Relaxed structures from a DFT study of Be on In's site at the inversion domain boundary of the type IDB* on (10-10) in InN (P63mc)

They can include metastable forms and reference structures, such as a clean host or a free molecule. Learned potentials proposed many of the starting structures, and made any amorphous part.

A guest at one site (BeIn143N144, charge -1), relaxed in r2SCAN:
288
Lattice="10.6427 0 0 0 11.4441 0 0 0 36.9844" pbc="T T T"
In 7.095 0.017 1.003
N 0.028 3.564 1.001
N 3.52 3.564 1.001
N 7.095 3.576 0.981
In 0.024 5.743 1.003
In 3.524 5.743 1.003
In 7.095 5.744 0.988
N -0.001 9.3 0.985
N 3.549 9.3 0.985
N 7.095 9.287 0.979
In 0.052 0.027 1.083
In 3.496 0.027 1.083
N 5.323 0.722 1.995
N 8.867 0.722 1.995
In 5.316 2.886 2.004
In 8.875 2.886 2.004
N 5.316 6.427 1.997
N 8.874 6.427 1.997
N 1.774 6.502 2.01
In 5.318 8.601 2.004
In 8.873 8.601 2.004
In 1.774 2.787 2.06
In 1.774 8.693 2.068
N 1.774 0.618 2.265
In 5.245 0.033 4.046
In 8.945 0.033 4.046
N 1.774 3.621 4.041
In 1.774 5.763 4.042
N 5.323 9.304 4.041
N 8.868 9.304 4.041
N 1.774 9.582 4.04
Be 1.774 11.441 4.029
N 5.296 3.564 4.057
N 8.895 3.564 4.057
In 5.3 5.745 4.055
In 8.891 5.745 4.055
N 0.221 0.613 4.912
N 3.326 0.613 4.912
N 7.095 0.699 5.023
In 0.05 2.779 5.013
In 3.497 2.779 5.013
In 7.095 2.869 5.035
N 7.095 6.429 5.049
N 0.012 6.504 5.046
N 3.536 6.504 5.046
In 7.095 8.604 5.041
In 0.058 8.695 5.013
In 3.49 8.694 5.013
In 0.051 0.027 7
In 3.497 0.027 7
In 7.095 0.019 7.077
N 0.007 3.571 7.057
N 3.541 3.571 7.057
N 7.095 3.575 7.09
In 0.005 5.743 7.071
In 3.543 5.743 7.071
In 7.095 5.739 7.1
N 0.008 9.306 7.099
N 3.54 9.306 7.099
N 7.095 9.297 7.099
N 5.29 0.686 8.038
N 8.901 0.686 8.038
N 1.774 0.703 8.085
In 1.774 2.904 8.074
In 5.309 2.893 8.056
In 8.882 2.893 8.056
N 1.774 6.403 8.092
N 5.314 6.411 8.087
N 8.876 6.411 8.087
In 1.774 8.616 8.085
In 5.311 8.623 8.073
In 8.88 8.623 8.073
In 1.774 0.661 10.227
In 5.31 0.652 10.201
In 8.88 0.652 10.201
N 1.774 2.873 10.246
N 5.318 2.861 10.23
N 8.872 2.861 10.23
In 1.774 6.376 10.243
In 5.32 6.385 10.239
In 8.871 6.385 10.239
N 5.32 8.591 10.247
N 8.871 8.591 10.247
N 1.774 8.583 10.256
In 3.551 3.54 11.227
In 7.095 3.536 11.213
In 10.639 3.54 11.227
N 7.095 5.705 11.247
In 0.001 9.266 11.232
In 3.547 9.266 11.232
In 7.095 9.27 11.224
N 0 11.432 11.245
N 3.548 11.432 11.245
N 7.095 11.438 11.22
N 3.55 5.707 11.256
N 10.64 5.707 11.256
In 3.549 0.691 13.288
In 7.095 0.691 13.272
In 10.641 0.691 13.288
N -0.001 2.86 13.295
N 3.549 2.86 13.295
N 7.095 2.86 13.285
In 0 6.414 13.297
In 3.548 6.414 13.297
In 7.095 6.413 13.29
N 0 8.582 13.3
N 3.548 8.582 13.3
N 7.095 8.583 13.292
N 1.774 0 14.319
N 5.326 0 14.315
N 8.865 0 14.315
In 1.774 3.548 14.311
In 5.324 3.548 14.309
In 8.866 3.548 14.309
N 1.774 5.721 14.325
N 5.324 5.721 14.323
N 8.867 5.721 14.323
In 1.774 9.271 14.315
In 5.323 9.271 14.313
In 8.867 9.271 14.313
In 1.774 0.691 16.365
In 5.323 0.691 16.362
In 8.867 0.691 16.362
N 1.774 2.863 16.371
N 5.323 2.863 16.369
N 8.868 2.863 16.369
In 1.774 6.413 16.37
In 5.322 6.413 16.368
In 8.868 6.413 16.368
N 1.774 8.585 16.374
N 5.322 8.585 16.372
N 8.868 8.585 16.372
N 3.549 0.003 17.397
N 7.095 0.003 17.399
N 10.641 0.003 17.397
In -0.001 3.552 17.393
In 3.549 3.552 17.393
In 7.095 3.552 17.394
N -0.001 5.724 17.401
N 3.548 5.724 17.401
N 7.095 5.724 17.402
In -0.001 9.275 17.395
In 3.548 9.275 17.395
In 7.095 9.275 17.396
In 0 0.692 19.446
In 3.548 0.692 19.446
In 7.095 0.692 19.447
N 0 2.864 19.448
N 3.548 2.864 19.448
N 7.095 2.864 19.449
In 0 6.414 19.449
In 3.548 6.414 19.449
In 7.095 6.414 19.449
N 0 8.586 19.45
N 3.548 8.586 19.45
N 7.095 8.586 19.451
N 1.774 0.004 20.478
N 5.322 0.004 20.479
N 8.869 0.004 20.479
In 1.774 3.553 20.474
In 5.321 3.553 20.475
In 8.869 3.553 20.475
N 1.774 5.725 20.479
N 5.321 5.725 20.48
N 8.869 5.725 20.48
In 1.774 9.276 20.475
In 5.322 9.276 20.476
In 8.869 9.276 20.476
In 1.774 0.69 22.531
In 5.322 0.69 22.532
In 8.869 0.69 22.532
N 1.774 2.863 22.527
N 5.322 2.863 22.527
N 8.869 2.863 22.527
In 1.774 6.412 22.532
In 5.322 6.412 22.532
In 8.869 6.412 22.532
N 1.774 8.585 22.528
N 5.322 8.585 22.528
N 8.869 8.585 22.528
In 0 3.556 23.55
In 3.548 3.556 23.55
In 7.095 3.556 23.55
N 0 0.003 23.558
N 3.548 0.003 23.558
N 7.095 0.003 23.558
N 0 5.725 23.557
N 3.548 5.725 23.557
N 7.095 5.725 23.558
In 0 9.278 23.55
In 3.548 9.278 23.55
In 7.095 9.278 23.551
In 0 0.685 25.621
In 3.548 0.685 25.621
In 7.095 0.685 25.621
N 0 2.852 25.6
N 3.548 2.852 25.6
N 7.095 2.852 25.6
In 0 6.407 25.62
In 3.548 6.407 25.62
In 7.095 6.407 25.62
N 0 8.575 25.601
N 3.548 8.575 25.601
N 7.095 8.575 25.601
N 1.774 0.012 26.615
N 5.322 0.012 26.617
N 8.869 0.012 26.617
In 1.774 3.524 26.608
In 5.322 3.524 26.61
In 8.869 3.524 26.61
N 1.774 5.732 26.611
N 5.322 5.732 26.613
N 8.869 5.732 26.613
In 1.774 9.247 26.609
In 5.322 9.248 26.611
In 8.869 9.248 26.611
In 1.774 0.026 28.783
In 5.323 0.026 28.787
In 8.867 0.026 28.787
N 1.774 3.54 28.767
N 5.323 3.539 28.769
N 8.868 3.539 28.769
In 1.774 5.748 28.779
In 5.323 5.748 28.78
In 8.868 5.748 28.78
N 1.774 9.262 28.767
N 5.322 9.262 28.769
N 8.868 9.262 28.769
N 0 0.7 29.784
N 3.548 0.7 29.784
N 7.095 0.699 29.793
In 0 2.867 29.77
In 3.548 2.867 29.77
In 7.095 2.866 29.775
N 0 6.423 29.777
N 3.548 6.423 29.777
N 7.095 6.423 29.781
In 0 8.59 29.77
In 3.548 8.59 29.77
In 7.095 8.591 29.774
In 0.001 0.002 31.846
In 3.547 0.002 31.846
N 0 3.554 31.821
N 3.548 3.554 31.821
N 7.095 3.553 31.828
In 0 5.723 31.836
In 3.548 5.723 31.836
In 7.095 5.723 31.841
N 0.001 9.278 31.82
N 3.547 9.278 31.82
N 7.095 9.278 31.826
In 7.095 0.003 31.859
N 1.774 6.42 32.846
N 5.32 6.42 32.849
N 8.87 6.42 32.849
N 1.774 0.696 32.863
N 5.316 0.695 32.869
N 8.875 0.695 32.869
In 1.774 2.868 32.857
In 5.318 2.868 32.861
In 8.872 2.868 32.861
In 1.774 8.593 32.856
In 5.319 8.594 32.858
In 8.871 8.594 32.858
In 1.774 0.012 34.93
In 5.304 0.013 34.939
In 8.886 0.013 34.939
N 1.774 3.562 34.897
N 5.315 3.559 34.904
N 8.876 3.559 34.904
In 1.774 5.733 34.906
In 5.317 5.732 34.911
In 8.874 5.732 34.911
N 1.774 9.284 34.895
N 5.315 9.285 34.899
N 8.875 9.285 34.899
N 7.095 0.702 35.925
In 0.008 2.871 35.946
In 3.54 2.871 35.946
In 7.095 2.871 35.929
N 0.003 6.425 35.924
N 3.545 6.425 35.924
N 7.095 6.428 35.914
In 0.006 8.6 35.942
In 3.542 8.6 35.942
In 7.095 8.6 35.923
N 0.016 0.699 35.975
N 3.532 0.699 35.975

A guest at one site (BeIn143N144, charge -1), relaxed in r2SCAN:
288
Lattice="10.6427 0 0 0 11.4441 0 0 0 36.9844" pbc="T T T"
In 7.096 0.025 0.982
In 0.059 0.115 1.009
In 3.491 0.114 1.009
N 7.096 3.561 1.003
In 0.05 5.645 1.007
In 3.499 5.645 1.007
In 7.096 5.734 0.985
N 7.096 9.29 0.978
N 0.013 9.364 0.981
N 3.537 9.364 0.981
N 0.221 3.476 1.112
N 3.328 3.475 1.112
N 5.323 0.719 1.987
N 8.869 0.719 1.987
N 1.775 0.997 1.988
Be 1.775 2.854 1.998
In 5.246 2.891 1.981
In 8.946 2.891 1.981
N 5.297 6.422 1.972
N 8.895 6.422 1.972
N 1.775 6.48 1.985
In 1.775 8.621 1.984
In 5.301 8.602 1.973
In 8.892 8.602 1.973
N 1.775 3.476 3.759
In 5.318 0.016 4.024
In 8.874 0.016 4.024
In 1.775 0.105 3.959
N 5.324 3.578 4.032
N 8.868 3.578 4.031
In 1.775 5.645 3.966
In 5.317 5.743 4.025
In 8.875 5.743 4.025
N 5.317 9.284 4.03
N 8.875 9.284 4.03
N 1.775 9.358 4.017
In 0.053 2.878 4.935
In 3.496 2.878 4.935
N 0.001 0.711 5.041
N 3.549 0.711 5.041
N 7.096 0.698 5.048
In 7.096 2.868 5.018
N 0.029 6.417 5.027
N 3.52 6.418 5.027
N 7.096 6.429 5.048
In 0.025 8.592 5.017
In 3.525 8.592 5.017
In 7.096 8.594 5.032
N 0.016 3.56 7.03
N 3.532 3.56 7.03
In 0.006 0.011 7.075
In 3.542 0.011 7.075
In 7.096 0.011 7.095
N 7.096 3.563 7.082
In 0.008 5.726 7.074
In 3.54 5.726 7.074
In 7.096 5.726 7.093
N 0.004 9.287 7.081
N 3.545 9.287 7.081
N 7.096 9.289 7.092
In 5.304 2.886 8.044
In 8.887 2.886 8.044
N 1.774 0.678 8.09
N 5.316 0.68 8.086
N 8.876 0.68 8.086
In 1.774 2.885 8.054
N 1.774 6.403 8.092
N 5.315 6.4 8.085
N 8.877 6.4 8.085
In 1.774 8.611 8.078
In 5.317 8.609 8.073
In 8.874 8.609 8.073
In 1.773 0.667 10.241
In 5.319 0.671 10.237
In 8.87 0.671 10.237
N 1.773 2.875 10.232
N 5.316 2.879 10.225
N 8.873 2.879 10.225
In 1.773 6.384 10.244
In 5.318 6.383 10.241
In 8.871 6.383 10.241
N 1.773 8.593 10.249
N 5.32 8.591 10.245
N 8.869 8.591 10.245
In 0 3.546 11.225
In 3.546 3.546 11.225
In 7.094 3.546 11.213
In 3.548 9.27 11.232
In 7.094 9.271 11.227
In 10.641 9.27 11.232
N 7.095 11.439 11.249
N 0 5.713 11.257
N 3.547 5.713 11.257
N 7.095 5.713 11.251
N 3.548 11.437 11.255
N 10.642 11.437 11.255
In 3.547 0.696 13.299
In 7.094 0.696 13.295
In 10.641 0.696 13.299
N -0.001 2.865 13.294
N 3.546 2.865 13.294
N 7.094 2.866 13.285
In 3.547 6.418 13.301
In 7.094 6.417 13.296
In 10.641 6.418 13.301
N 3.547 8.587 13.299
N 7.094 8.587 13.295
N 10.641 8.587 13.299
N 1.773 0.003 14.327
N 5.321 0.003 14.325
N 8.867 0.003 14.325
In 1.773 3.552 14.315
In 5.322 3.552 14.312
In 8.866 3.552 14.312
N 1.773 5.725 14.328
N 5.321 5.725 14.326
N 8.867 5.725 14.326
In 1.773 9.274 14.319
In 5.321 9.274 14.317
In 8.867 9.274 14.317
In 1.772 0.694 16.374
In 5.32 0.694 16.373
In 8.867 0.694 16.373
N 1.772 2.866 16.374
N 5.32 2.866 16.371
N 8.867 2.866 16.371
In 1.772 6.415 16.375
In 5.32 6.415 16.373
In 8.867 6.415 16.373
N 1.772 8.587 16.376
N 5.32 8.587 16.375
N 8.867 8.587 16.375
N 3.547 0.004 17.404
N 7.094 0.004 17.404
N 10.641 0.004 17.404
In 3.547 3.554 17.398
In 7.094 3.554 17.398
In 10.641 3.554 17.398
N 3.547 5.726 17.405
N 7.094 5.726 17.405
N 10.641 5.726 17.405
In 3.546 9.276 17.4
In 7.094 9.276 17.4
In 10.641 9.276 17.4
In 3.546 0.693 19.454
In 7.094 0.693 19.454
In 10.641 0.693 19.454
N 3.546 2.865 19.452
N 7.094 2.865 19.452
N 10.641 2.865 19.452
In 3.546 6.414 19.455
In 7.094 6.414 19.455
In 10.641 6.414 19.455
N 3.546 8.587 19.453
N 7.094 8.587 19.453
N 10.641 8.587 19.453
N 1.772 0.004 20.482
N 5.32 0.004 20.482
N 8.867 0.004 20.482
In 1.772 3.553 20.481
In 5.32 3.553 20.481
In 8.867 3.553 20.481
N 1.772 5.726 20.484
N 5.32 5.726 20.483
N 8.867 5.726 20.483
In 1.772 9.276 20.481
In 5.32 9.276 20.481
In 8.867 9.276 20.481
In 1.772 0.689 22.537
In 5.32 0.689 22.536
In 8.868 0.689 22.536
N 1.772 2.863 22.533
N 5.32 2.862 22.532
N 8.868 2.862 22.532
In 1.772 6.411 22.538
In 5.32 6.411 22.538
In 8.868 6.411 22.538
N 1.772 8.584 22.531
N 5.32 8.584 22.531
N 8.868 8.584 22.531
N 3.546 0.002 23.56
N 7.094 0.001 23.56
N 10.641 0.002 23.56
In 3.547 3.554 23.558
In 7.094 3.554 23.557
In 10.641 3.554 23.558
N 3.547 5.723 23.562
N 7.094 5.723 23.562
N 10.641 5.723 23.562
In 3.546 9.276 23.556
In 7.094 9.276 23.555
In 10.641 9.276 23.556
In 3.547 0.684 25.624
In 7.094 0.684 25.623
In 10.641 0.684 25.624
N 3.548 2.851 25.607
N 7.094 2.851 25.606
N 10.64 2.851 25.607
In 3.548 6.404 25.627
In 7.094 6.404 25.626
In 10.641 6.404 25.627
N 3.547 8.572 25.603
N 7.094 8.571 25.603
N 10.641 8.572 25.603
N 1.773 0.009 26.613
N 5.321 0.009 26.615
N 8.867 0.009 26.615
In 1.773 3.522 26.618
In 5.322 3.521 26.621
In 8.866 3.521 26.621
N 1.773 5.73 26.616
N 5.321 5.73 26.619
N 8.867 5.73 26.619
In 1.773 9.245 26.613
In 5.321 9.245 26.614
In 8.867 9.245 26.614
In 1.774 0.028 28.783
In 5.324 0.028 28.785
In 8.867 0.028 28.785
N 1.774 3.54 28.776
N 5.326 3.54 28.78
N 8.865 3.54 28.78
In 1.774 5.748 28.786
In 5.323 5.748 28.789
In 8.867 5.748 28.789
N 1.774 9.263 28.769
N 5.324 9.263 28.771
N 8.867 9.263 28.771
N -0.001 0.703 29.777
N 3.548 0.703 29.777
N 7.095 0.704 29.786
In 3.549 2.869 29.781
In 7.095 2.87 29.799
In 10.641 2.869 29.781
N 0 6.425 29.782
N 3.548 6.425 29.782
N 7.095 6.423 29.791
In 0 8.591 29.772
In 3.548 8.591 29.772
In 7.095 8.59 29.779
In 3.55 0.006 31.839
In 7.096 0.008 31.849
In 10.641 0.006 31.839
N -0.001 3.557 31.831
N 3.549 3.556 31.831
In 0.001 5.724 31.843
In 3.548 5.724 31.843
N 0 9.281 31.821
N 3.549 9.281 31.821
N 7.096 9.281 31.828
N 7.096 3.552 31.857
In 7.096 5.722 31.855
N 1.774 0.7 32.842
N 1.774 6.426 32.848
N 5.32 0.702 32.853
N 8.872 0.702 32.853
In 1.774 2.873 32.87
In 5.31 2.875 32.893
In 8.881 2.875 32.893
N 5.318 6.42 32.859
N 8.873 6.42 32.859
In 1.774 8.597 32.855
In 5.319 8.593 32.86
In 8.872 8.593 32.86
In 1.775 0.013 34.904
In 5.312 0.018 34.917
In 8.88 0.018 34.917
N 1.775 3.578 34.897
N 5.292 3.559 34.946
N 8.9 3.559 34.945
In 1.775 5.744 34.911
In 5.31 5.732 34.923
In 8.882 5.732 34.923
N 1.775 9.283 34.896
N 5.316 9.287 34.9
N 8.877 9.287 34.9
N 0.008 0.717 35.911
N 3.541 0.717 35.911
N 7.096 0.707 35.911
In 7.096 2.879 35.942
N 0.006 6.425 35.948
N 3.543 6.424 35.948
N 7.096 6.428 35.914
In 0.005 8.603 35.947
In 3.544 8.603 35.947
In 7.096 8.599 35.919
In 0.053 2.888 36.015
In 3.497 2.887 36.015

A guest at one site (BeIn143N144, charge -1), relaxed in r2SCAN:
288
Lattice="10.6427 0 0 0 11.4441 0 0 0 36.9844" pbc="T T T"
In 3.47 0.034 0.972
In 7.171 0.034 0.972
N -0.001 3.622 0.969
N 3.522 3.565 0.984
N 7.12 3.565 0.984
In 3.525 5.745 0.98
In 7.116 5.745 0.98
In -0.001 5.764 0.969
N 3.548 9.305 0.967
N 7.094 9.305 0.967
N -0.001 9.584 0.967
Be -0.001 11.441 0.955
N 1.553 0.617 1.842
N 9.089 0.617 1.842
In 1.724 2.786 1.947
In 8.918 2.786 1.947
In 1.715 8.7 1.945
In 8.926 8.699 1.945
N 5.321 0.702 1.951
In 5.321 2.874 1.969
N 5.321 6.431 1.976
N 1.762 6.506 1.974
N 8.88 6.505 1.974
In 5.321 8.609 1.972
In 1.722 0.028 3.925
In 8.92 0.028 3.925
In 5.321 0.02 3.998
N 1.768 3.565 3.991
N 5.321 3.569 4.025
N 8.874 3.565 3.991
In 1.769 5.744 3.993
In 5.321 5.74 4.021
In 8.873 5.744 3.993
N 1.766 9.301 4.028
N 5.321 9.291 4.028
N 8.876 9.301 4.028
N 0 0.717 5.041
N 3.517 0.698 4.992
N 7.125 0.698 4.992
In 0 2.88 5.022
In 3.535 2.867 5.009
In 7.107 2.867 5.009
N 0 6.421 5.043
N 3.54 6.426 5.039
N 7.102 6.426 5.039
In 0 8.593 5.03
In 3.537 8.598 5.017
In 7.105 8.598 5.017
In 0 0.011 7.074
In 3.536 0.014 7.051
In 7.106 0.014 7.05
N 0 3.572 7.086
N 3.543 3.566 7.074
N 7.099 3.566 7.074
In 0 5.736 7.09
In 3.545 5.733 7.085
In 7.098 5.733 7.085
N 0 9.289 7.093
N 3.546 9.292 7.082
N 7.097 9.292 7.082
N 1.775 0.681 8.083
N 5.321 0.68 8.057
N 8.867 0.681 8.083
In 1.774 2.888 8.074
In 5.321 2.887 8.06
In 8.869 2.888 8.074
N 1.775 6.406 8.094
N 5.321 6.406 8.086
N 8.868 6.406 8.094
In 1.776 8.615 8.081
In 5.321 8.617 8.071
In 8.867 8.615 8.081
In 1.775 0.658 10.238
In 5.322 0.655 10.219
In 8.868 0.658 10.238
N 1.774 2.867 10.245
N 5.322 2.864 10.233
N 8.869 2.867 10.245
In 1.775 6.383 10.247
In 5.322 6.385 10.241
In 8.869 6.383 10.247
N 5.322 8.592 10.244
N 1.775 8.591 10.252
N 8.869 8.591 10.252
In 0.001 3.542 11.233
In 3.551 3.54 11.229
In 7.093 3.54 11.229
In 0.001 9.266 11.237
In 3.55 9.266 11.235
In 7.094 9.266 11.235
N 3.552 11.433 11.249
N 7.091 11.433 11.249
N 0.001 5.709 11.258
N 3.55 5.708 11.256
N 7.093 5.708 11.256
N 0.001 11.433 11.253
In 0.001 0.692 13.3
In 3.55 0.692 13.296
In 7.094 0.692 13.296
N 0.001 2.86 13.3
N 3.55 2.86 13.297
N 7.095 2.86 13.297
In 0.001 6.413 13.304
In 3.549 6.413 13.301
In 7.095 6.413 13.301
N 0.001 8.582 13.303
N 3.549 8.582 13.301
N 7.095 8.582 13.301
N 1.776 0 14.325
N 5.322 -0.001 14.327
N 8.868 0 14.325
In 1.776 3.547 14.319
In 5.322 3.548 14.32
In 8.869 3.547 14.319
N 1.775 5.721 14.329
N 5.322 5.721 14.33
N 8.869 5.721 14.329
In 1.775 9.27 14.321
In 5.322 9.27 14.322
In 8.869 9.27 14.321
In 1.775 0.69 16.375
In 5.322 0.69 16.375
In 8.869 0.69 16.375
N 1.775 2.862 16.376
N 5.322 2.862 16.377
N 8.87 2.862 16.376
In 1.775 6.412 16.377
In 5.322 6.412 16.377
In 8.87 6.412 16.377
N 1.775 8.584 16.378
N 5.322 8.584 16.379
N 8.87 8.584 16.378
N 0.001 0.002 17.406
N 3.549 0.002 17.406
N 7.096 0.002 17.406
In 0.001 3.55 17.402
In 3.549 3.551 17.403
In 7.096 3.551 17.403
N 0.001 5.723 17.407
N 3.549 5.723 17.407
N 7.096 5.723 17.407
In 0.001 9.273 17.403
In 3.549 9.273 17.404
In 7.096 9.273 17.404
In 0.001 0.69 19.457
In 3.549 0.69 19.457
In 7.096 0.69 19.457
N 0.001 2.863 19.455
N 3.549 2.863 19.455
N 7.096 2.863 19.455
In 0.001 6.412 19.457
In 3.549 6.412 19.457
In 7.096 6.412 19.457
N 0.001 8.585 19.456
N 3.549 8.585 19.456
N 7.096 8.585 19.456
N 1.775 0.002 20.486
N 5.322 0.002 20.486
N 8.87 0.002 20.486
In 1.775 3.552 20.483
In 5.322 3.552 20.484
In 8.87 3.552 20.483
N 1.775 5.724 20.485
N 5.322 5.724 20.485
N 8.87 5.724 20.485
In 1.775 9.274 20.484
In 5.322 9.274 20.484
In 8.87 9.274 20.484
In 1.775 0.688 22.542
In 5.322 0.688 22.542
In 8.869 0.688 22.542
N 1.775 2.861 22.534
N 5.322 2.861 22.533
N 8.869 2.861 22.534
In 1.775 6.41 22.54
In 5.322 6.41 22.54
In 8.869 6.41 22.54
N 1.775 8.583 22.534
N 5.322 8.583 22.534
N 8.869 8.583 22.534
N 0.001 0.001 23.564
N 3.549 0.001 23.567
N 7.095 0.001 23.567
In 0.001 3.554 23.558
In 3.549 3.554 23.559
In 7.096 3.554 23.559
N 0.001 5.723 23.562
N 3.549 5.723 23.563
N 7.096 5.723 23.563
In 0.001 9.276 23.558
In 3.549 9.276 23.56
In 7.095 9.276 23.56
In 0.001 0.683 25.63
In 3.55 0.683 25.633
In 7.094 0.683 25.633
N 0.001 2.85 25.605
N 3.549 2.85 25.606
N 7.095 2.85 25.606
In 0.001 6.406 25.626
In 3.549 6.406 25.628
In 7.095 6.406 25.628
N 0.001 8.573 25.605
N 3.55 8.574 25.608
N 7.094 8.574 25.608
N 1.774 0.011 26.623
N 5.322 0.014 26.632
N 8.87 0.011 26.623
In 1.774 3.522 26.616
In 5.322 3.521 26.621
In 8.869 3.522 26.616
N 1.775 5.73 26.615
N 5.322 5.729 26.619
N 8.869 5.73 26.615
In 1.774 9.246 26.617
In 5.322 9.249 26.623
In 8.87 9.246 26.617
In 1.773 0.024 28.795
In 5.321 0.025 28.808
In 8.87 0.024 28.795
N 1.774 3.539 28.772
N 5.321 3.537 28.778
N 8.869 3.539 28.772
In 1.774 5.747 28.785
In 5.321 5.747 28.79
In 8.869 5.747 28.785
N 1.773 9.261 28.772
N 5.321 9.262 28.778
N 8.869 9.261 28.772
N 0 0.7 29.795
N 3.542 0.699 29.802
N 7.101 0.699 29.802
In 0 2.866 29.778
In 3.545 2.865 29.781
In 7.098 2.865 29.781
N 0 6.425 29.778
N 3.546 6.424 29.782
N 7.097 6.424 29.782
In 0 8.591 29.777
In 3.545 8.592 29.78
In 7.098 8.592 29.78
N 0 3.558 31.823
N 3.541 3.556 31.831
N 7.102 3.556 31.831
In 0 5.726 31.839
In 3.542 5.725 31.844
In 7.1 5.725 31.844
N 0 9.281 31.823
N 3.541 9.282 31.826
N 7.101 9.282 31.826
In 0 0.006 31.864
In 3.53 0.007 31.873
In 7.112 0.007 31.873
N 5.321 6.426 32.841
In 5.321 8.599 32.849
N 1.758 0.698 32.903
N 5.321 0.701 32.852
N 8.884 0.698 32.903
In 1.766 2.87 32.872
In 5.321 2.87 32.855
In 8.877 2.87 32.872
N 1.77 6.424 32.852
N 8.872 6.424 32.852
In 1.768 8.599 32.868
In 8.874 8.599 32.868
In 5.321 0.016 34.915
N 1.745 3.563 34.913
N 5.321 3.575 34.892
N 8.897 3.563 34.913
In 1.749 5.741 34.915
In 5.321 5.743 34.901
In 8.892 5.741 34.915
N 1.774 9.3 34.897
N 5.321 9.287 34.89
N 8.868 9.3 34.897
In 1.721 0.026 34.996
In 8.921 0.026 34.996
N 3.549 0.722 35.907
N 7.093 0.722 35.907
In 3.542 2.886 35.916
In 7.1 2.886 35.916
N 3.542 6.428 35.909
N 7.1 6.428 35.909
N 0 6.502 35.922
In 3.543 8.602 35.916
In 7.099 8.602 35.916
In 0 2.787 35.974
In -0.001 8.693 35.981
N 0 0.618 36.179
